Relaxed structures: amorphous Sb50Se50

A learned potential made each cell by melting and quenching, and DFT then relaxed it at 0 K.

A cell of the glass, with its volume free (Sb50Se50), relaxed in r2SCAN+rVV10:
100
Lattice="14.5132 0 0 0 14.5132 0 0 0 14.5132" pbc="T T T"
Se 0.883 10.008 0.392
Sb 7.053 11.497 0.606
Se 3.169 0.8 0.702
Sb 2.156 12.255 0.799
Se 2.892 4.66 0.857
Sb 11.515 6.428 1.206
Sb 11.938 11.308 1.165
Se 10.306 0.554 1.256
Sb 4.025 8.683 1.291
Sb 4.824 2.712 1.453
Se 9.642 8.113 1.69
Se 6.81 0.567 1.891
Se 4.32 11.233 2.022
Sb 12.985 13.926 2.03
Sb 8.581 2.512 2.537
Se 6.172 7.931 2.536
Se 0.127 2.538 2.674
Sb 14.064 9.958 2.672
Se 13.401 7.432 2.768
Sb 1.369 4.981 2.967
Se 11.025 4.59 3.073
Se 10.193 11.526 3.128
Se 6.856 4.42 3.43
Se 2.536 7.919 3.375
Sb 0.862 12.948 3.37
Sb 2.076 1.029 3.742
Sb 10.722 9.115 3.937
Sb 6.994 10.424 4.114
Sb 8.981 5.62 4.455
Se 3.251 4.268 4.663
Sb 4.603 7.206 4.804
Sb 2.936 11.148 4.825
Se 9.107 1.457 4.854
Se 4.003 13.48 5.147
Se 11.883 14.009 5.344
Se 7.596 12.78 5.359
Se 14.202 5.547 5.554
Se 8.694 9.141 5.652
Sb 12.639 1.977 5.826
Se 5.149 9.729 5.873
Se 12.78 10.405 5.903
Se 0.778 1.617 6.026
Sb 9.27 3.509 6.43
Sb 0.552 8.684 6.434
Sb 13.859 12.688 6.503
Sb 6.418 3.813 6.846
Sb 1.838 4.848 6.812
Se 10.956 7.011 6.866
Se 6.902 6.415 7.139
Se 2.971 7.221 7.139
Sb 9.742 11.683 7.074
Se 1.82 10.855 7.231
Sb 5.735 12.754 7.206
Se 6.713 0.547 7.852
Sb 12.885 5.642 8.018
Sb 2.046 14.479 8.002
Se 12.583 2.237 8.343
Se 3.358 2.199 8.415
Se 10.37 13.958 8.544
Sb 9.101 6.319 8.601
Se 7.708 11.313 8.74
Sb 13.856 8.216 9.045
Se 11.01 10.006 9.128
Se 6.579 3.561 9.445
Sb 12.784 12.638 9.368
Se 5.412 8.861 9.789
Sb 14.425 0.533 9.941
Sb 5.282 1.297 9.911
Se 3.671 13.186 9.932
Sb 2.513 9.969 10.278
Sb 0.849 3.297 10.425
Sb 5.034 6.378 10.449
Sb 9.009 8.803 10.441
Sb 8.764 13.1 10.44
Sb 1.585 7.159 10.465
Sb 11.459 5.252 10.783
Se 0.343 11.465 11.026
Sb 9.494 3.232 11.6
Sb 10.588 11.26 11.585
Se 7.416 6.078 11.7
Sb 5.838 10.723 11.714
Sb 1.796 13.605 11.79
Se 2.549 2.247 12.041
Se 11.228 1.305 12.07
Sb 13.574 4.372 12.514
Sb 10.53 7.366 12.511
Se 12.792 8.647 12.737
Se 3.456 10.403 12.666
Se 4.015 6.502 12.848
Sb 0.279 6.973 13.033
Se 5.838 3.08 13.604
Se 5.746 13.157 13.613
Se 6.799 9.315 13.714
Sb 8.053 0.248 14.03
Sb 6.216 5.659 13.972
Se 9.292 12.402 13.986
Se 9.635 3.988 14.078
Se 14.053 0.029 14.162
Sb 11.716 2.321 14.431
Sb 1.16 2.325 14.462
